Relaxed structures: Ia-3 Y2O3(110) on R3m InSe(0001)

2 cells of Y2O3(110) on 11 of InSe(0001), with [001] along [41-50]; the film is strained by +1.8% and −4.5% in the plane and +1.1% along its normal. The learned potential PET-MAD placed the film on the substrate, for up to three pairs of terminations. DFT then relaxed up to 6 Å on each side of the interface, with the rest of the substrate held and the rest of the film rigid, and the same atoms of each slab alone.

The strained slab of Ia-3 Y2O3(110) alone (120 O and 80 Y atoms), relaxed in r2SCAN+rVV10:
200
Lattice="-2.011 10.4495 0 -14.077 -3.4832 0 0 0 30.72" pbc="T T F"
O -7.19 0.727 6.701
Y -12.579 1.082 6.712
O -4.014 2.223 6.652
O -11.13 2.701 6.675
O -15.234 4.21 6.701
O -12.058 5.706 6.651
Y -6.546 8.048 6.712
O -5.097 9.668 6.675
O -14.216 -0.37 6.898
Y -9.247 1.559 6.918
O -8.183 6.597 6.898
Y -3.214 8.526 6.918
O -10.878 -0.073 7.027
Y -2.265 3.361 6.984
Y -10.309 6.844 6.984
O -4.845 6.894 7.027
Y -6.08 2.607 7.14
Y -14.124 6.09 7.14
O -8.156 3.398 7.161
O -2.123 10.364 7.161
Y -3.671 0.546 8.305
Y -11.715 4.029 8.305
O -8.459 -1.982 8.352
O -2.426 4.984 8.352
O -13.148 2.112 8.495
O -7.115 9.078 8.495
O -11.893 -2.597 8.579
Y -14.023 -1.966 8.588
O -5.86 4.37 8.579
Y -7.99 5.001 8.587
Y -7.034 -0.241 8.691
Y -15.078 3.242 8.691
O -2.136 2.138 8.768
O -10.18 5.621 8.768
Y -10.386 -1.018 8.965
O -8.957 0.849 8.972
O -5.616 1.501 8.998
O -13.66 4.984 8.998
Y -4.354 5.949 8.965
O -2.924 7.816 8.972
O -14.002 -3.441 10.392
O -3.226 -0.319 10.401
O -11.27 3.164 10.401
O -7.969 3.526 10.392
Y -1.995 3.771 10.36
Y -10.039 7.254 10.36
O -13.963 -0.522 10.485
O -7.93 6.445 10.485
Y -12.854 1.454 10.624
Y -5.791 3.152 10.569
Y -13.835 6.635 10.569
Y -6.82 8.421 10.624
O -10.047 -2.457 10.744
O -11.073 0.217 10.707
O -4.014 4.51 10.744
O -5.04 7.183 10.707
O -6.957 -1.257 10.777
Y -9.464 1.921 10.848
O -15.001 2.226 10.777
Y -3.432 8.887 10.848
O -5.511 1.594 12.142
O -13.555 5.077 12.142
Y -14.284 -2.002 12.195
O -2.232 2.541 12.204
Y -8.251 4.964 12.195
O -10.276 6.024 12.204
O -8.862 0.44 12.433
O -2.829 7.406 12.433
O -12.219 -2.606 12.515
Y -10.539 -1.083 12.473
Y -3.502 0.659 12.473
Y -11.546 4.142 12.473
O -6.186 4.361 12.515
Y -4.506 5.883 12.473
O -12.815 2.259 12.741
O -6.782 9.225 12.741
O -1.494 -0.276 12.804
Y -6.795 -0.163 12.751
O -9.539 3.207 12.804
Y -14.839 3.32 12.751
Y -5.593 2.903 14.102
Y -13.637 6.386 14.102
O -14.136 -0.938 14.191
O -11.029 0.272 14.213
O -8.104 6.028 14.191
O -4.996 7.239 14.213
O -10.019 -2.387 14.255
Y -2.19 3.345 14.348
O -3.986 4.579 14.255
Y -10.234 6.828 14.348
Y -9.272 1.643 14.38
Y -3.239 8.61 14.38
O -7.116 -1.646 14.464
O -3.788 1.661 14.507
O -11.832 5.144 14.507
O -1.083 5.321 14.464
Y -13.037 1.015 14.626
O -7.084 1.292 14.556
O -15.128 4.776 14.556
Y -7.004 7.982 14.626
O -1.398 -0.224 15.934
O -9.442 3.259 15.934
Y -10.722 -1.181 16.007
O -6.101 3.904 16.038
Y -4.689 5.786 16.007
O -14.145 7.387 16.038
O -4.867 -0.805 16.148
O -12.911 2.678 16.148
Y -14.057 -1.954 16.258
Y -7.021 -0.21 16.258
Y -15.065 3.273 16.258
Y -8.024 5.012 16.258
O -9.177 0.383 16.37
O -3.144 7.349 16.37
Y -3.316 0.757 16.508
O -1.904 2.639 16.479
Y -11.36 4.24 16.508
O -9.948 6.122 16.479
O -12.641 -0.2 16.582
O -6.608 6.767 16.582
Y -9.048 2.045 17.891
Y -3.015 9.011 17.891
O -10.253 -2.086 18.009
O -6.959 -1.714 17.961
O -15.003 1.769 17.961
O -4.22 4.881 18.009
O -6.925 1.222 18.054
Y -12.812 1.418 18.135
O -14.969 4.705 18.054
Y -6.779 8.384 18.135
Y -5.818 3.196 18.169
Y -13.862 6.679 18.169
O -13.981 -2.969 18.326
O -3.011 -0.696 18.304
O -4.02 1.961 18.261
O -11.055 2.787 18.304
O -7.948 3.998 18.326
O -12.064 5.444 18.261
Y -2.416 3.639 18.414
Y -10.46 7.122 18.414
O -12.569 -0.161 19.693
O -6.536 6.806 19.693
Y -7.256 -0.257 19.764
O -9.273 0.803 19.766
Y -15.3 3.226 19.764
O -3.24 7.769 19.766
Y -10.537 -1.088 20.019
Y -3.512 0.677 20.035
O -1.824 2.183 20.021
Y -11.556 4.161 20.035
O -9.868 5.666 20.021
Y -4.504 5.878 20.019
O -5.188 -0.853 20.072
O -13.232 2.631 20.072
Y -13.823 -1.904 20.293
O -5.771 4 20.329
Y -7.79 5.062 20.293
O -13.815 7.483 20.329
O -8.528 -2.032 20.386
O -2.495 4.935 20.386
O -7.101 0.851 21.741
Y -12.641 1.209 21.682
O -15.145 4.334 21.741
Y -6.608 8.175 21.682
O -2.976 -0.629 21.776
O -3.998 2.016 21.819
O -11.02 2.854 21.776
O -12.041 5.499 21.819
Y -9.226 1.639 21.925
Y -3.193 8.605 21.925
O -10.826 -0.07 22.019
Y -2.242 3.377 22.044
Y -10.286 6.86 22.044
O -4.793 6.896 22.019
O -14.111 -0.455 22.138
O -0.042 0.133 22.087
O -8.086 3.616 22.087
O -8.078 6.511 22.138
Y -5.957 2.817 22.364
Y -14.001 6.3 22.364
O -8.482 -1.911 23.447
O -2.449 5.055 23.447
Y -3.75 0.575 23.524
O -13.161 2.209 23.533
Y -11.794 4.058 23.524
O -7.128 9.175 23.533
Y -14.059 -1.911 23.683
Y -6.999 -0.154 23.702
Y -15.043 3.329 23.702
Y -8.026 5.055 23.683
O -11.929 -2.373 23.809
O -5.896 4.593 23.809
Y -10.268 -0.935 23.884
O -2.052 1.859 23.919
O -10.096 5.342 23.919
Y -4.235 6.031 23.884
O -9.021 0.857 23.995
O -2.988 7.823 23.995
O -5.624 1.474 24.076
O -13.668 4.957 24.076

The interface (66 In, 120 O, 66 Se and 80 Y atoms), relaxed in r2SCAN+rVV10:
332
Lattice="-2.011 10.4495 0 -14.077 -3.4832 0 0 0 56" pbc="T T F"
Se -14.072 -3.477 6.848
Se -12.061 0.006 6.848
Se -8.039 0.006 6.848
Se -4.017 0.006 6.848
Se -14.072 3.489 6.848
Se -10.05 3.489 6.848
Se -6.028 3.489 6.848
Se -2.006 3.489 6.848
Se -12.061 6.972 6.848
Se -8.039 6.972 6.848
Se -4.017 6.972 6.848
In -14.072 -1.155 8.121
In -10.05 -1.155 8.121
In -6.028 -1.155 8.121
In -12.061 2.328 8.121
In -8.039 2.328 8.121
In -4.017 2.328 8.121
In -14.072 5.812 8.121
In -10.05 5.812 8.121
In -6.028 5.812 8.121
In -2.006 5.812 8.121
In -4.017 9.295 8.121
In -14.077 -1.161 10.917
In -10.055 -1.161 10.917
In -6.033 -1.161 10.917
In -12.066 2.322 10.917
In -8.044 2.322 10.917
In -4.022 2.322 10.917
In -14.077 5.805 10.917
In -10.055 5.805 10.917
In -6.033 5.805 10.917
In -2.011 5.805 10.917
In -4.022 9.288 10.917
Se -12.066 0 12.187
Se -8.044 0 12.187
Se -4.022 0 12.187
Se 0 0 12.187
Se -14.077 3.483 12.187
Se -10.055 3.483 12.187
Se -6.033 3.483 12.187
Se -2.011 3.483 12.187
Se -12.066 6.966 12.187
Se -8.044 6.966 12.187
Se -4.022 6.966 12.187
Se -14.077 -1.161 15.291
Se -10.055 -1.161 15.291
Se -6.033 -1.161 15.291
Se -12.066 2.322 15.291
Se -8.044 2.322 15.291
Se -4.022 2.322 15.291
Se -14.077 5.805 15.291
Se -10.055 5.805 15.291
Se -6.033 5.805 15.291
Se -2.011 5.805 15.291
Se -4.022 9.288 15.291
In -12.066 -2.322 16.561
In -14.077 1.161 16.561
In -10.055 1.161 16.561
In -6.033 1.161 16.561
In -2.011 1.161 16.561
In -12.066 4.644 16.561
In -8.044 4.644 16.561
In -4.022 4.644 16.561
In -10.055 8.127 16.561
In -6.033 8.127 16.561
In -2.011 8.127 16.561
In -12.066 -2.322 19.349
In -14.077 1.161 19.349
In -10.055 1.161 19.349
In -6.033 1.161 19.349
In -2.011 1.161 19.349
In -12.066 4.644 19.349
In -8.044 4.644 19.349
In -4.022 4.644 19.349
In -10.055 8.127 19.349
In -6.033 8.127 19.349
In -2.011 8.127 19.349
Se -14.077 -1.161 20.62
Se -10.055 -1.161 20.62
Se -6.033 -1.161 20.62
Se -12.066 2.322 20.62
Se -8.044 2.322 20.62
Se -4.022 2.322 20.62
Se -14.077 5.805 20.62
Se -10.055 5.805 20.62
Se -6.033 5.805 20.62
Se -2.011 5.805 20.62
Se -4.022 9.288 20.62
Se -12.066 -2.322 23.724
Se -14.077 1.161 23.724
Se -10.055 1.161 23.724
Se -6.033 1.161 23.724
Se -2.011 1.161 23.724
Se -12.066 4.644 23.724
Se -8.044 4.644 23.724
Se -4.022 4.644 23.724
Se -10.055 8.127 23.724
Se -6.033 8.127 23.724
Se -2.011 8.127 23.724
In -12.066 -0.004 24.986
In -8.046 0.003 25.035
In -4.026 0.008 25.002
In -14.076 3.486 25.003
In -10.052 3.481 24.966
In -6.031 3.482 24.986
In -2.002 3.474 24.983
In -12.07 6.969 24.962
In -8.044 6.965 24.985
In -4.017 6.968 25.009
In -2.018 10.444 24.98
In -10.071 3.45 27.736
In -12.052 6.915 27.717
In -2.033 10.306 27.742
In -12.061 -0.039 27.767
In -4.074 0.023 27.805
In -6.024 3.412 27.772
In -2.017 3.448 27.77
In -14.099 3.501 27.796
In -8.059 6.941 27.779
In -3.949 6.953 27.817
In -8.018 0.027 27.865
Se -12.103 -2.402 28.963
Se -14.065 1.135 28.999
Se -1.991 1.105 29.048
Se -12.039 4.638 29.037
Se -8.044 4.609 29.042
Se -4.005 4.597 29.035
Se -10.085 8.094 29.028
Se -6.033 8.12 29.035
Se -10.096 1.147 29.062
Se -6.038 1.17 29.168
Se -1.986 8.081 29.167
O -7.844 -0.656 31.674
O -4.587 0.332 31.741
O -1.872 6.289 31.658
Y -10.755 2.736 31.837
O -12.682 3.77 31.785
Y -4.678 9.759 31.82
O -11.197 -2.035 31.95
O -8.638 2.305 31.897
O -5.251 4.951 31.915
O -2.563 9.297 31.866
Y -14.001 1.93 32.098
Y -6.967 3.706 32.09
Y -14.942 7.187 32.094
Y -7.905 8.927 32.09
O -1.156 3.595 32.335
Y -3.148 4.64 32.278
Y -11.117 8.136 32.302
O -11.906 1.067 32.351
O -9.119 7.096 32.368
O -5.808 8.092 32.409
Y -8.035 0.726 33.42
Y -2.027 7.687 33.415
O -13.452 -1.955 33.671
O -2.475 0.34 33.696
O -6.435 2.381 33.685
O -10.536 3.807 33.698
O -7.434 4.996 33.694
O -14.482 5.863 33.696
Y -11.66 -0.59 33.768
Y -4.611 1.161 33.825
Y -12.668 4.631 33.837
Y -5.655 6.385 33.769
O -9.471 -0.923 34.004
O -6.21 -0.512 33.996
O -14.3 2.972 34.013
O -3.508 3.111 33.982
O -3.472 6.038 33.987
O -11.54 6.585 33.978
Y -1.39 2.323 34.103
Y -9.435 5.796 34.117
O -11.865 1.02 35.391
O -5.836 7.986 35.404
O -8.522 1.674 35.481
Y -7.125 3.559 35.509
Y -15.175 7.046 35.51
O -2.495 8.639 35.476
O -1.258 3.948 35.637
O -9.302 7.432 35.641
Y -10.448 2.772 35.743
Y -3.417 4.549 35.74
Y -11.459 8.026 35.744
Y -4.42 9.739 35.74
O -11.603 -1.835 35.822
O -5.572 5.132 35.825
O -4.325 0.42 35.953
Y -13.783 2.018 35.984
O -12.371 3.896 35.959
Y -7.748 8.986 35.983
O -0.98 1.056 36.064
O -9.027 4.537 36.069
Y -11.476 -0.178 37.36
O -3.354 3.03 37.43
O -11.398 6.513 37.43
Y -5.443 6.789 37.36
O -9.353 -1.001 37.524
O -6.648 2.658 37.479
O -3.32 5.966 37.524
O -14.692 6.141 37.479
Y -8.246 0.974 37.639
Y -1.163 2.678 37.605
Y -9.207 6.162 37.605
Y -2.213 7.94 37.639
O -6.448 -0.261 37.731
O -14.492 3.222 37.731
O -13.482 0.565 37.774
O -10.376 1.775 37.795
O -7.449 7.531 37.774
O -4.343 8.742 37.795
Y -4.844 1.416 37.884
Y -12.888 4.899 37.884
O -11.699 -1.423 39.245
O -0.9 1.113 39.182
Y -3.641 4.483 39.235
O -8.944 4.596 39.182
O -5.665 5.544 39.245
Y -11.684 7.966 39.235
O -4.252 -0.041 39.473
Y -13.972 1.919 39.513
O -12.296 3.442 39.473
Y -6.935 3.661 39.513
Y -14.979 7.144 39.513
Y -7.939 8.886 39.513
O -1.575 3.88 39.555
O -9.619 7.363 39.555
O -8.204 1.778 39.781
O -4.928 2.726 39.844
Y -10.229 2.839 39.791
O -12.972 6.209 39.844
O -2.171 8.744 39.781
Y -4.196 9.806 39.791
Y -0.982 2.422 41.142
Y -9.026 5.906 41.142
O -9.526 -1.419 41.231
O -3.493 5.547 41.231
O -6.418 -0.209 41.253
O -13.453 0.615 41.295
O -14.463 3.275 41.253
O -7.42 7.581 41.295
Y -11.656 -0.619 41.388
Y -4.661 1.163 41.42
Y -12.705 4.646 41.42
Y -5.623 6.347 41.388
O -13.254 -2.303 41.548
O -10.549 1.357 41.504
O -7.221 4.663 41.548
O -4.516 8.323 41.504
O -2.474 0.812 41.596
O -10.518 4.295 41.596
Y -8.426 0.534 41.666
Y -2.393 7.501 41.666
Y -14.155 1.822 43.047
O -4.832 2.778 42.974
O -12.876 6.262 42.974
Y -8.122 8.788 43.047
O -1.49 3.423 43.078
O -9.534 6.906 43.078
O -8.3 2.198 43.188
O -2.267 9.164 43.188
Y -10.455 2.792 43.299
Y -3.413 4.531 43.298
Y -11.457 8.014 43.298
Y -4.422 9.759 43.299
O -4.566 -0.098 43.41
O -12.61 3.385 43.41
O -11.37 -1.325 43.52
Y -6.749 3.759 43.549
O -5.337 5.641 43.52
Y -14.793 7.242 43.549
O -8.031 -0.68 43.622
O -1.998 6.286 43.622
Y -4.436 1.589 44.926
Y -12.48 5.072 44.926
O -13.667 0.895 45.033
O -10.389 1.266 44.976
O -7.634 7.861 45.033
O -4.356 8.232 44.976
O -2.304 0.744 45.071
O -10.348 4.227 45.071
Y -8.181 0.939 45.17
Y -1.205 2.713 45.193
Y -9.249 6.196 45.193
Y -2.148 7.905 45.17
O -13.484 -2.007 45.317
O -7.451 4.959 45.317
Y -11.882 -0.351 45.425
O -6.441 2.326 45.362
O -3.332 3.545 45.388
O -14.485 5.809 45.362
Y -5.849 6.616 45.425
O -11.376 7.028 45.388
O -4.646 0.29 46.749
O -12.69 3.773 46.749
O -7.908 -0.643 46.766
Y -10.651 2.727 46.769
O -1.875 6.323 46.766
Y -4.618 9.693 46.769
O -11.304 -1.787 47.078
Y -13.956 1.901 47.092
O -8.618 2.089 47.106
O -5.271 5.179 47.078
Y -7.923 8.868 47.092
O -2.585 9.056 47.106
Y -6.963 3.624 47.216
Y -15.007 7.108 47.216
O -1.149 3.482 47.347
O -9.193 6.965 47.347
O -11.942 0.977 47.428
O -5.909 7.943 47.428
Y -3.201 4.561 47.473
Y -11.245 8.045 47.473
Y -7.929 0.583 48.638
Y -1.896 7.55 48.638
O -2.444 0.363 48.672
O -6.414 2.209 48.731
O -10.488 3.846 48.672
O -14.458 5.692 48.731
Y -11.67 -0.593 48.844
Y -4.627 1.08 48.81
Y -12.671 4.563 48.81
Y -5.637 6.373 48.844
O -13.421 -1.837 48.956
O -6.099 -0.591 49.05
O -14.143 2.892 49.05
O -3.434 2.997 48.976
O -7.388 5.13 48.956
O -11.477 6.48 48.976
O -9.589 -0.751 49.136
Y -1.44 2.158 49.053
Y -9.484 5.641 49.053
O -3.556 6.215 49.136

The strained slab of Ia-3 Y2O3(110) alone (120 O and 80 Y atoms), relaxed in r2SCAN+rVV10:
200
Lattice="-2.011 10.4495 0 -14.077 -3.4832 0 0 0 30.72" pbc="T T F"
O -7.88 -0.708 6.639
O -1.847 6.259 6.64
O -4.577 0.283 6.696
O -12.622 3.767 6.696
O -11.236 -2.081 6.833
O -8.609 2.302 6.8
Y -10.728 2.719 6.796
O -5.203 4.884 6.832
O -2.576 9.268 6.8
Y -4.695 9.685 6.796
Y -13.979 1.943 7.022
Y -6.911 3.649 7.049
Y -14.955 7.131 7.049
Y -7.945 8.909 7.022
Y -3.113 4.621 7.234
Y -11.156 8.104 7.234
O -11.886 1.05 7.287
O -1.111 3.578 7.289
O -9.155 7.061 7.289
O -5.852 8.016 7.288
Y -8.051 0.69 8.352
Y -2.018 7.656 8.352
O -13.452 -2 8.622
O -6.434 2.34 8.647
O -7.419 4.966 8.623
O -14.477 5.823 8.648
Y -11.681 -0.614 8.696
O -2.476 0.291 8.651
O -10.52 3.775 8.651
Y -5.648 6.352 8.698
Y -4.607 1.121 8.768
Y -12.651 4.604 8.768
O -9.501 -0.953 8.939
O -6.224 -0.539 8.94
O -14.269 2.944 8.941
O -3.497 3.074 8.927
O -3.469 6.013 8.939
O -11.541 6.557 8.927
Y -1.383 2.294 9.047
Y -9.427 5.777 9.047
O -11.866 0.99 10.331
O -5.833 7.956 10.331
O -8.525 1.642 10.425
O -2.492 8.608 10.425
Y -7.127 3.531 10.457
Y -15.171 7.014 10.457
O -1.257 3.92 10.581
O -9.301 7.404 10.581
Y -10.447 2.744 10.691
Y -3.418 4.516 10.684
Y -11.462 7.999 10.684
Y -4.414 9.711 10.692
O -11.606 -1.865 10.769
O -5.573 5.101 10.769
O -4.325 0.386 10.9
Y -13.78 1.99 10.922
O -12.369 3.869 10.9
Y -7.747 8.957 10.922
O -0.978 1.027 11.011
O -9.022 4.511 11.011
Y -11.474 -0.209 12.304
Y -5.441 6.757 12.304
O -6.647 2.627 12.423
O -3.352 2.998 12.374
O -14.691 6.11 12.423
O -11.396 6.481 12.374
O -9.351 -1.032 12.467
Y -1.161 2.647 12.548
O -3.318 5.934 12.467
Y -9.206 6.13 12.548
Y -8.245 0.942 12.582
Y -2.212 7.909 12.582
O -6.446 -0.292 12.674
O -13.481 0.533 12.717
O -10.374 1.744 12.739
O -14.49 3.191 12.674
O -7.448 7.5 12.717
O -4.341 8.71 12.739
Y -4.842 1.385 12.827
Y -12.886 4.868 12.827
O -0.899 1.082 14.126
O -8.943 4.565 14.126
O -11.697 -1.454 14.188
Y -3.639 4.452 14.178
O -5.664 5.512 14.188
Y -11.683 7.935 14.178
O -4.25 -0.072 14.416
O -12.294 3.411 14.416
Y -13.971 1.888 14.457
Y -6.934 3.63 14.457
O -1.574 3.849 14.499
Y -14.978 7.113 14.457
O -9.618 7.332 14.499
Y -7.938 8.854 14.457
O -8.203 1.747 14.724
Y -10.227 2.808 14.734
O -2.17 8.713 14.724
Y -4.194 9.774 14.734
O -4.926 2.695 14.787
O -12.971 6.178 14.787
Y -0.981 2.391 16.086
Y -9.024 5.874 16.086
O -9.524 -1.45 16.175
O -6.417 -0.24 16.197
O -13.451 0.584 16.238
O -14.461 3.243 16.197
O -3.491 5.516 16.175
O -7.418 7.55 16.238
Y -11.655 -0.651 16.331
Y -5.622 6.316 16.331
Y -4.66 1.131 16.364
O -10.548 1.325 16.447
Y -12.704 4.614 16.364
O -4.515 8.292 16.447
O -13.253 -2.335 16.491
O -2.472 0.78 16.54
O -10.516 4.263 16.54
O -7.22 4.632 16.491
Y -8.425 0.503 16.61
Y -2.392 7.47 16.61
O -4.83 2.747 17.917
O -12.874 6.23 17.917
Y -14.154 1.791 17.991
O -1.489 3.391 18.022
O -9.533 6.875 18.022
Y -8.121 8.757 17.991
O -8.299 2.166 18.131
O -2.266 9.133 18.131
Y -10.453 2.761 18.242
Y -3.412 4.5 18.241
Y -11.456 7.983 18.241
Y -4.42 9.727 18.242
O -4.565 -0.129 18.354
O -12.609 3.354 18.354
O -11.369 -1.357 18.463
Y -6.748 3.728 18.492
O -5.336 5.61 18.463
Y -14.792 7.211 18.492
O -8.029 -0.712 18.565
O -1.996 6.255 18.565
O -10.388 1.235 19.919
Y -4.434 1.558 19.87
Y -12.479 5.041 19.87
O -4.355 8.201 19.919
O -2.303 0.713 20.014
O -13.666 0.864 19.977
O -10.347 4.196 20.014
O -7.633 7.83 19.977
Y -8.18 0.908 20.113
Y -1.204 2.682 20.136
Y -9.248 6.165 20.136
Y -2.147 7.874 20.113
O -13.483 -2.039 20.261
O -6.439 2.295 20.305
O -3.33 3.514 20.331
O -7.45 4.928 20.261
O -14.483 5.778 20.305
O -11.374 6.997 20.331
Y -11.881 -0.382 20.368
Y -5.848 6.584 20.368
O -7.906 -0.674 21.71
O -4.645 0.258 21.692
Y -10.649 2.695 21.712
O -12.689 3.742 21.692
O -1.873 6.292 21.71
Y -4.616 9.662 21.712
O -11.303 -1.818 22.021
Y -13.955 1.87 22.035
O -8.617 2.058 22.049
O -5.27 5.148 22.021
Y -7.922 8.836 22.035
O -2.584 9.024 22.049
Y -6.962 3.593 22.159
Y -15.006 7.076 22.159
O -1.147 3.451 22.29
O -9.191 6.934 22.29
O -11.94 0.945 22.372
Y -3.199 4.53 22.416
O -5.907 7.912 22.372
Y -11.243 8.013 22.416
O -2.442 0.332 23.615
Y -7.927 0.552 23.581
O -10.486 3.815 23.615
Y -1.894 7.519 23.581
O -6.412 2.177 23.674
O -14.457 5.66 23.674
Y -11.669 -0.625 23.787
Y -4.625 1.049 23.753
Y -12.669 4.532 23.753
Y -5.636 6.342 23.787
O -13.419 -1.868 23.9
O -3.432 2.965 23.92
O -7.387 5.099 23.9
O -11.476 6.449 23.92
O -6.098 -0.623 23.993
Y -1.438 2.127 23.996
O -14.142 2.861 23.993
Y -9.482 5.61 23.996
O -9.588 -0.783 24.079
O -3.555 6.184 24.079
